Relaxed surfaces of WRh (Pmma)

Miller indices refer to the conventional cell with roughly a = 4.4 Å, b = 2.7 Å, c = 4.8 Å. A slab's termination, or an adsorbate's site, needn't be the most stable one. Unless it was free, the lattice is the bulk crystal's, which may come from another functional.

A (001) slab (6 Rh and 6 W atoms), relaxed in PBEsol:
12
Lattice="2.7337 0 0 0 4.4115 0 0 0 27.4337" pbc="T T F"
Rh 1.367 3.309 7.445
W 0 1.103 8.128
W 0 3.309 9.751
Rh 1.367 1.103 10.479
Rh 1.367 3.309 12.149
W 0 1.103 12.894
W 0 3.309 14.539
Rh 1.367 1.103 15.284
Rh 1.367 3.309 16.955
W 0 1.103 17.683
W 0 3.309 19.305
Rh 1.367 1.103 19.989

A (100) slab (8 Rh and 8 W atoms), relaxed in PBEsol:
16
Lattice="2.7337 0 0 0 4.7879 0 0 0 30.1803" pbc="T T F"
Rh 1.367 1.563 7.386
W 0 3.993 7.502
W 0 0.843 9.527
Rh 1.367 3.242 9.585
Rh 1.367 1.566 11.756
W 0 3.974 11.824
W 0 0.836 13.96
Rh 1.367 3.226 13.996
Rh 1.367 1.562 16.184
W 0 3.952 16.22
W 0 0.814 18.356
Rh 1.367 3.222 18.424
Rh 1.367 1.546 20.595
W 0 3.945 20.653
W 0 0.795 22.678
Rh 1.367 3.225 22.794

A (011) slab (14 Rh and 14 W atoms), relaxed in PBEsol:
28
Lattice="4.4115 0 0 0 5.5134 0 0 0 29.8122" pbc="T T F"
W 3.309 0.586 7.545
Rh 3.309 3.365 7.469
Rh 1.103 4.933 8.153
W 1.103 2.151 8.262
W 3.309 4.774 9.738
Rh 3.309 1.992 9.771
W 1.103 0.683 10.548
Rh 1.103 3.449 10.56
Rh 3.309 0.677 12.123
W 3.309 3.423 12.155
Rh 1.103 2.126 12.943
W 1.103 4.892 12.953
W 3.309 2.088 14.497
Rh 3.309 4.836 14.501
Rh 1.103 0.769 15.312
W 1.103 3.517 15.315
W 3.309 0.713 16.859
Rh 3.309 3.479 16.869
W 1.103 2.182 17.658
Rh 1.103 4.928 17.689
Rh 3.309 2.156 19.252
W 3.309 4.922 19.264
Rh 1.103 3.613 20.041
W 1.103 0.831 20.074
W 3.309 3.454 21.551
Rh 3.309 0.672 21.659
Rh 1.103 2.239 22.344
W 1.103 5.019 22.267

A (111) slab (14 Rh and 14 W atoms), relaxed in PBEsol:
28
Lattice="5.1899 0 0 1.44 5.322 0 0 0 27.6045" pbc="T T F"
Rh 4.572 5.246 7.403
W 3.848 2.441 7.524
Rh 1.204 3.193 7.716
W 0.583 0.438 7.753
Rh 3.091 4.136 9.446
W 2.324 1.493 9.464
W 5.695 4.852 9.741
Rh 4.938 2.147 9.763
Rh 1.647 3.144 11.542
W 0.951 0.474 11.583
Rh 3.533 1.142 11.869
W 4.248 3.805 11.881
Rh 5.406 2.137 13.634
W 6.122 4.789 13.653
Rh 2.094 0.141 13.97
W 2.818 2.811 13.951
Rh 3.967 1.136 15.736
W 4.692 3.795 15.723
W 1.359 1.804 16.022
Rh 2.103 4.456 16.063
Rh 2.561 0.131 17.841
W 3.245 2.748 17.863
W 5.176 0.785 18.14
Rh 5.849 3.464 18.159
W 1.727 1.84 19.852
Rh 2.546 4.407 19.889
W 5.092 5.159 20.081
Rh 4.368 2.354 20.202
